Relaxed surfaces of Mn3Zn11 (Cmmm)

Miller indices refer to the conventional cell with roughly a = 26.9 Å, b = 3.8 Å, c = 3.8 Å. A slab's termination, or an adsorbate's site, needn't be the most stable one. Unless it was free, the lattice is the bulk crystal's, which may come from another functional.

A (100) slab with Zn36 beyond the crystal's formula (12 Mn and 80 Zn atoms, net moment 0.1 μB), relaxed in r2SCAN:
92
Lattice="7.6336 0 0 3.8168 7.6027 0 0 0 37.2504" pbc="T T F"
Zn 3.431 3.805 8.137
Zn 6.094 2.202 8.238
Zn 9.007 5.418 8.265
Zn 8.479 3.099 8.367
Zn 6.174 4.595 8.494
Zn 6.891 6.914 8.649
Zn 0.808 0.709 8.665
Zn 3.973 5.971 9.103
Zn 3.71 1.638 9.155
Zn 9.556 7.593 9.223
Zn 1.83 1.989 10.892
Zn 3.838 3.8 10.9
Zn 7.592 3.839 10.857
Zn 5.738 1.924 10.998
Zn 9.549 5.643 10.978
Zn 5.754 5.71 10.979
Zn 0.021 0.036 11.139
Zn 7.616 7.566 11.153
Zn 1.903 0.016 12.916
Zn 3.8 1.942 12.889
Zn 7.633 1.943 12.897
Zn 5.723 3.794 12.873
Zn 9.537 3.806 12.868
Zn 3.827 5.663 12.899
Zn 7.629 5.662 12.903
Zn 9.548 7.596 12.925
Mn 3.818 0.008 14.8
Zn 1.901 1.912 14.787
Zn 5.729 1.913 14.798
Mn 3.816 3.8 14.823
Mn 7.632 3.802 14.816
Zn 5.728 5.695 14.79
Zn 9.538 5.688 14.792
Mn 3.815 7.598 14.811
Zn 1.909 0.002 16.723
Zn 3.819 1.897 16.715
Zn 7.632 1.898 16.718
Zn 5.728 3.803 16.727
Zn 9.538 3.801 16.726
Zn 3.817 5.704 16.717
Zn 7.633 5.706 16.717
Zn 9.541 7.601 16.723
Mn 0 0 18.625
Mn 3.817 0 18.625
Zn 1.908 1.903 18.622
Zn 5.726 1.902 18.626
Mn 3.816 3.801 18.622
Mn 7.634 3.802 18.629
Zn 5.725 5.7 18.624
Zn 9.542 5.7 18.628
Zn 1.91 0.002 20.528
Zn 3.817 1.896 20.534
Zn 7.634 1.898 20.533
Zn 1.913 3.801 20.524
Zn 5.722 3.8 20.523
Zn 3.818 5.704 20.533
Zn 7.632 5.705 20.535
Zn 9.541 7.601 20.527
Mn 0.002 0.005 22.44
Mn 3.818 3.801 22.434
Mn 7.634 3.803 22.428
Zn 1.912 1.915 22.458
Zn 5.722 1.908 22.46
Zn 5.721 5.689 22.453
Zn 9.549 5.691 22.463
Mn 7.632 7.595 22.45
Zn 1.902 0.007 24.325
Zn 3.822 1.94 24.348
Zn 9.547 7.587 24.334
Zn 7.624 1.939 24.351
Zn 1.914 3.797 24.383
Zn 5.727 3.809 24.377
Zn 3.817 5.66 24.353
Zn 7.65 5.661 24.362
Zn 3.834 0.037 26.098
Zn 11.429 7.567 26.111
Zn 5.697 1.893 26.271
Zn 1.901 1.96 26.272
Zn 5.712 5.678 26.253
Zn 3.858 3.763 26.393
Zn 7.612 3.803 26.35
Zn 9.62 5.613 26.359
Zn 1.895 0.01 28.027
Zn 7.477 1.632 28.147
Zn 7.74 5.965 28.096
Zn 4.559 0.689 28.601
Zn 10.643 6.894 28.586
Zn 5.277 3.007 28.756
Zn 2.971 4.504 28.883
Zn 2.443 2.185 28.985
Zn 5.356 5.401 29.012
Zn 8.02 3.798 29.114

A (100) slab with Zn40 beyond the crystal's formula (12 Mn and 84 Zn atoms, net moment 0.9 μB), relaxed in r2SCAN:
96
Lattice="7.6336 0 0 3.8168 7.6027 0 0 0 37.2504" pbc="T T F"
Zn 7.632 0.002 7.493
Zn 5.796 1.733 7.556
Zn 5.651 5.874 7.556
Zn 4.35 3.735 7.736
Zn 7.093 3.871 7.749
Zn 9.539 3.804 8.8
Zn 3.76 1.769 9.1
Zn 7.689 5.84 9.101
Zn 1.913 0.056 9.241
Zn 7.778 1.966 9.207
Zn 3.671 5.639 9.205
Zn 9.536 7.551 9.242
Zn 5.743 2.004 10.901
Zn 5.706 5.602 10.9
Zn 1.944 1.938 11.031
Zn 3.805 3.772 11.004
Zn 7.645 3.834 11.004
Zn 9.507 5.667 11.03
Zn 0 0.001 11.075
Zn 3.817 0.002 11.11
Zn 5.735 0.022 12.888
Zn 3.817 1.928 12.922
Zn 7.637 1.926 12.909
Zn 1.909 3.803 12.936
Zn 5.725 3.803 12.88
Zn 3.813 5.679 12.91
Zn 7.634 5.678 12.921
Zn 5.715 7.583 12.888
Mn 0 0.001 14.815
Mn 3.817 0 14.806
Zn 1.909 1.9 14.807
Zn 5.724 1.903 14.794
Mn 3.823 3.806 14.826
Mn 7.628 3.798 14.825
Zn 5.727 5.702 14.794
Zn 9.542 5.705 14.807
Zn 5.725 0.002 16.722
Zn 3.819 1.9 16.719
Zn 7.632 1.899 16.72
Zn 1.908 3.802 16.727
Zn 5.726 3.802 16.728
Zn 3.818 5.704 16.719
Zn 7.631 5.704 16.72
Zn 5.725 7.601 16.722
Mn 0 0 18.626
Mn 3.817 0 18.624
Zn 1.908 1.899 18.624
Zn 5.725 1.899 18.627
Mn 3.817 3.801 18.625
Mn 7.634 3.801 18.625
Zn 5.726 5.704 18.627
Zn 9.542 5.704 18.624
Zn 1.908 0.002 20.529
Zn 3.816 1.898 20.531
Zn 7.636 1.899 20.531
Zn 1.908 3.801 20.523
Zn 5.725 3.801 20.524
Zn 3.814 5.703 20.531
Zn 7.635 5.704 20.531
Zn 9.542 7.601 20.529
Mn 0 0 22.444
Zn 5.726 1.898 22.443
Mn 3.811 3.797 22.424
Mn 7.639 3.804 22.425
Zn 5.724 5.703 22.443
Mn 7.633 7.602 22.436
Zn 1.907 1.901 22.457
Zn 9.543 5.7 22.457
Zn 3.821 1.924 24.341
Zn 7.634 1.925 24.329
Zn 5.725 3.8 24.315
Zn 3.817 5.675 24.328
Zn 7.63 5.677 24.341
Zn 1.918 0.02 24.363
Zn 1.909 3.8 24.37
Zn 9.532 7.581 24.363
Zn 3.817 7.601 26.141
Zn 5.761 1.935 26.221
Zn 3.829 3.831 26.247
Zn 7.623 3.769 26.246
Zn 5.69 5.664 26.22
Zn 7.634 7.602 26.175
Zn 9.524 5.599 26.349
Zn 1.928 2.001 26.35
Zn 5.731 0.051 28.008
Zn 3.963 1.964 28.046
Zn 7.489 5.637 28.043
Zn 5.72 7.547 28.009
Zn 7.578 1.762 28.149
Zn 3.874 5.834 28.15
Zn 5.728 3.799 28.451
Zn 8.175 3.732 29.501
Zn 3.284 3.867 29.514
Zn 1.982 1.729 29.695
Zn 9.471 5.87 29.694
Zn 7.635 7.601 29.757

A (100) slab with Zn16 beyond the crystal's formula (6 Mn and 38 Zn atoms), relaxed in r2SCAN:
44
Lattice="3.8168 0 0 0 7.6027 0 0 0 33.4326" pbc="T T F"
Zn 0 0 7.086
Zn 1.908 1.901 7.083
Zn 0 3.801 7.086
Zn 1.908 5.702 7.083
Zn 0 1.901 9.036
Zn 0 5.702 9.036
Zn 1.908 0 9.084
Zn 1.908 3.801 9.084
Zn 0 0 10.971
Zn 1.908 1.901 10.969
Zn 0 3.801 10.971
Zn 1.908 5.702 10.969
Mn 1.908 0 12.895
Zn 0 1.901 12.882
Mn 1.908 3.801 12.895
Zn 0 5.702 12.882
Zn 0 0 14.808
Zn 1.908 1.901 14.806
Zn 0 3.801 14.808
Zn 1.908 5.702 14.806
Mn 1.908 0 16.716
Zn 0 1.901 16.716
Mn 1.908 3.801 16.716
Zn 0 5.702 16.716
Zn 0 0 18.625
Zn 1.908 1.901 18.626
Zn 0 3.801 18.625
Zn 1.908 5.702 18.626
Mn 1.908 0 20.538
Mn 1.908 3.801 20.538
Zn 0 1.901 20.551
Zn 0 5.702 20.551
Zn 0 0 22.462
Zn 1.908 1.901 22.464
Zn 0 3.801 22.462
Zn 1.908 5.702 22.464
Zn 1.908 0 24.349
Zn 1.908 3.801 24.349
Zn 0 1.901 24.397
Zn 0 5.702 24.397
Zn 0 0 26.347
Zn 1.908 1.901 26.35
Zn 0 3.801 26.347
Zn 1.908 5.702 26.35

A (100) slab with Zn8 beyond the crystal's formula (6 Mn and 30 Zn atoms), relaxed in r2SCAN:
36
Lattice="3.8168 0 0 0 7.6027 0 0 0 29.6182" pbc="T T F"
Zn 0 1.901 7.142
Zn 0 5.702 7.142
Zn 1.908 0 7.167
Zn 1.908 3.801 7.167
Zn 0 0 9.089
Zn 1.908 1.901 9.08
Zn 0 3.801 9.089
Zn 1.908 5.702 9.08
Mn 1.908 0 10.985
Zn 0 1.901 10.989
Mn 1.908 3.801 10.985
Zn 0 5.702 10.989
Zn 0 0 12.906
Zn 1.908 1.901 12.902
Zn 0 3.801 12.906
Zn 1.908 5.702 12.902
Mn 1.908 0 14.809
Zn 0 1.901 14.809
Mn 1.908 3.801 14.809
Zn 0 5.702 14.809
Zn 0 0 16.712
Zn 1.908 1.901 16.716
Zn 0 3.801 16.712
Zn 1.908 5.702 16.716
Mn 1.908 0 18.633
Zn 0 1.901 18.629
Mn 1.908 3.801 18.633
Zn 0 5.702 18.629
Zn 0 0 20.529
Zn 1.908 1.901 20.538
Zn 0 3.801 20.529
Zn 1.908 5.702 20.538
Zn 1.908 0 22.451
Zn 0 1.901 22.476
Zn 1.908 3.801 22.451
Zn 0 5.702 22.476

A (100) slab with Zn14 beyond the crystal's formula (12 Mn and 58 Zn atoms, net moment 0.1 μB), relaxed in r2SCAN:
70
Lattice="7.6336 0 0 0 7.6027 0 0 0 29.6182" pbc="T T F"
Zn 5.725 0 7.241
Zn 3.883 2.009 7.227
Zn 7.568 2.009 7.227
Zn 1.908 3.801 7.169
Zn 5.725 3.801 7.199
Zn 3.883 5.593 7.227
Zn 7.568 5.593 7.227
Zn 0.06 0 8.974
Zn 3.757 0 8.974
Zn 1.908 1.873 8.982
Zn 1.908 5.73 8.982
Zn 5.725 1.896 9.17
Zn 0 3.801 9.201
Zn 3.817 3.801 9.201
Zn 5.725 5.707 9.17
Mn 1.908 0 10.935
Mn 5.725 0 10.984
Zn 0.021 1.881 10.992
Zn 3.796 1.881 10.992
Mn 1.908 3.801 10.999
Mn 5.725 3.801 11.038
Zn 0.021 5.722 10.992
Zn 3.796 5.722 10.992
Zn 0.012 0 12.895
Zn 3.805 0 12.895
Zn 1.908 1.89 12.9
Zn 5.725 1.889 12.902
Zn 0.009 3.801 12.917
Zn 3.808 3.801 12.917
Zn 1.908 5.713 12.9
Zn 5.725 5.714 12.902
Mn 1.908 0 14.822
Mn 5.725 0 14.796
Zn 0 1.896 14.809
Zn 3.817 1.896 14.809
Mn 1.908 3.801 14.818
Mn 5.725 3.801 14.8
Zn 0 5.707 14.809
Zn 3.817 5.707 14.809
Zn 3.829 0 16.723
Zn 7.622 0 16.723
Zn 1.908 1.889 16.716
Zn 5.725 1.89 16.718
Zn 3.826 3.801 16.701
Zn 7.624 3.801 16.701
Zn 1.908 5.714 16.716
Zn 5.725 5.713 16.718
Mn 1.908 0 18.634
Zn 3.837 1.881 18.626
Zn 7.613 1.881 18.626
Mn 1.908 3.801 18.58
Mn 5.725 3.801 18.619
Zn 3.837 5.722 18.626
Zn 7.613 5.722 18.626
Mn 5.725 0 18.683
Zn 1.908 1.896 20.448
Zn 0 3.801 20.417
Zn 3.816 3.801 20.417
Zn 1.908 5.707 20.448
Zn 3.877 0 20.644
Zn 7.573 0 20.644
Zn 5.725 1.873 20.636
Zn 5.725 5.73 20.636
Zn 1.908 0 22.377
Zn 0.066 2.009 22.391
Zn 3.751 2.009 22.391
Zn 1.908 3.801 22.42
Zn 5.725 3.801 22.449
Zn 0.066 5.593 22.391
Zn 3.751 5.593 22.391

A (100) slab with Mn2Zn18 beyond the crystal's formula (8 Mn and 40 Zn atoms), relaxed in r2SCAN:
48
Lattice="3.8168 0 0 0 7.6027 0 0 0 35.335" pbc="T T F"
Zn 1.908 0 7.145
Zn 0 1.901 7.117
Zn 1.908 3.801 7.145
Zn 0 5.702 7.117
Zn 0 0 9.072
Zn 1.908 1.901 9.063
Zn 0 3.801 9.072
Zn 1.908 5.702 9.063
Mn 1.908 0 10.981
Zn 0 1.901 10.96
Mn 1.908 3.801 10.981
Zn 0 5.702 10.96
Zn 0 0 12.883
Zn 1.908 1.901 12.893
Zn 0 3.801 12.883
Zn 1.908 5.702 12.893
Mn 1.908 0 14.782
Zn 0 1.901 14.827
Mn 1.908 3.801 14.782
Zn 0 5.702 14.827
Zn 0 0 16.734
Zn 1.908 1.901 16.689
Zn 0 3.801 16.734
Zn 1.908 5.702 16.689
Zn 1.908 0 18.601
Zn 0 1.901 18.646
Zn 1.908 3.801 18.601
Zn 0 5.702 18.646
Zn 1.908 1.901 20.508
Zn 1.908 5.702 20.508
Mn 0 0 20.553
Mn 0 3.801 20.553
Zn 0 1.901 22.442
Zn 0 5.702 22.442
Zn 1.908 0 22.451
Zn 1.908 3.801 22.451
Mn 0 0 24.353
Zn 1.908 1.901 24.375
Mn 0 3.801 24.353
Zn 1.908 5.702 24.375
Zn 1.908 0 26.263
Zn 0 1.901 26.272
Zn 1.908 3.801 26.263
Zn 0 5.702 26.272
Zn 0 0 28.19
Zn 1.908 1.901 28.218
Zn 0 3.801 28.19
Zn 1.908 5.702 28.218

A (100) slab with Zn24 beyond the crystal's formula (12 Mn and 68 Zn atoms, net moment 0.3 μB), relaxed in r2SCAN:
80
Lattice="7.6336 0 0 0 7.6027 0 0 0 37.2151" pbc="T T F"
Zn 0 0 9.465
Zn 3.817 0 9.465
Zn 5.725 1.665 9.473
Zn 1.909 5.936 9.472
Zn 0.109 2.133 10.862
Zn 3.708 2.133 10.861
Zn 3.925 5.468 10.861
Zn 7.525 5.468 10.86
Zn 5.725 3.693 11.045
Zn 1.909 3.908 11.045
Zn 1.909 0.284 11.156
Zn 5.726 7.317 11.155
Zn 3.817 -0.001 12.878
Zn 5.725 1.851 12.878
Zn 1.908 5.751 12.878
Zn 0 7.602 12.878
Zn 1.909 2.008 12.956
Zn 0 3.801 12.957
Zn 3.817 3.801 12.957
Zn 5.726 5.594 12.956
Mn 1.908 0.014 14.789
Zn 3.827 1.894 14.796
Zn 7.623 1.894 14.796
Mn 1.908 3.829 14.84
Mn 5.725 3.773 14.84
Zn 0.01 5.708 14.796
Zn 3.807 5.708 14.796
Mn 5.725 7.588 14.789
Zn 0 0 16.695
Zn 3.817 0 16.695
Zn 1.908 1.894 16.705
Zn 5.725 1.888 16.711
Zn 0 3.801 16.719
Zn 3.817 3.801 16.719
Zn 1.909 5.715 16.711
Zn 5.725 5.708 16.705
Mn 1.908 0.003 18.608
Zn 3.821 1.895 18.608
Zn 7.629 1.895 18.608
Mn 1.908 3.796 18.608
Mn 5.725 3.807 18.608
Zn 0.004 5.707 18.607
Zn 3.813 5.707 18.608
Mn 5.725 7.6 18.608
Zn 0 0 20.52
Zn 3.817 0 20.52
Zn 1.908 1.894 20.51
Zn 5.725 1.888 20.504
Zn 0 3.802 20.496
Zn 3.817 3.802 20.496
Zn 1.908 5.715 20.504
Zn 5.725 5.709 20.51
Mn 1.908 0.014 22.426
Zn 3.827 1.895 22.419
Zn 7.623 1.895 22.419
Mn 1.908 3.829 22.375
Mn 5.725 3.774 22.375
Zn 0.01 5.708 22.42
Zn 3.806 5.708 22.42
Mn 5.725 7.589 22.426
Zn 0 0.001 24.337
Zn 3.816 0.001 24.338
Zn 5.725 1.852 24.337
Zn 1.908 2.009 24.259
Zn 0 3.801 24.258
Zn 3.817 3.802 24.258
Zn 5.725 5.595 24.259
Zn 1.908 5.752 24.337
Zn 1.908 0.286 26.06
Zn 5.725 7.319 26.059
Zn 5.725 3.695 26.17
Zn 1.908 3.909 26.17
Zn 0.108 2.135 26.355
Zn 3.708 2.135 26.354
Zn 3.925 5.469 26.354
Zn 7.525 5.47 26.353
Zn 5.725 1.667 27.743
Zn 1.908 5.938 27.742
Zn 0 0 27.751
Zn 3.817 0 27.75

A (100) slab with MnZn17 beyond the crystal's formula (4 Mn and 28 Zn atoms), relaxed in r2SCAN:
32
Lattice="3.8168 0 0 0 7.6027 0 0 0 27.6595" pbc="T T F"
Zn 1.908 0 7.133
Zn 0 1.901 7.114
Zn 1.908 3.801 7.133
Zn 0 5.702 7.114
Zn 0 0 9.044
Zn 1.908 1.901 9.041
Zn 0 3.801 9.044
Zn 1.908 5.702 9.041
Mn 1.908 0 10.93
Mn 1.908 3.801 10.93
Zn 0 1.901 10.98
Zn 0 5.702 10.98
Zn 0 0 12.896
Zn 1.908 1.901 12.852
Zn 0 3.801 12.896
Zn 1.908 5.702 12.852
Zn 1.908 0 14.764
Zn 0 1.901 14.808
Zn 1.908 3.801 14.764
Zn 0 5.702 14.808
Mn 0 0 16.73
Zn 1.908 1.901 16.68
Mn 0 3.801 16.73
Zn 1.908 5.702 16.68
Zn 1.908 0 18.615
Zn 0 1.901 18.618
Zn 1.908 3.801 18.615
Zn 0 5.702 18.618
Zn 0 0 20.526
Zn 1.908 1.901 20.545
Zn 0 3.801 20.526
Zn 1.908 5.702 20.545
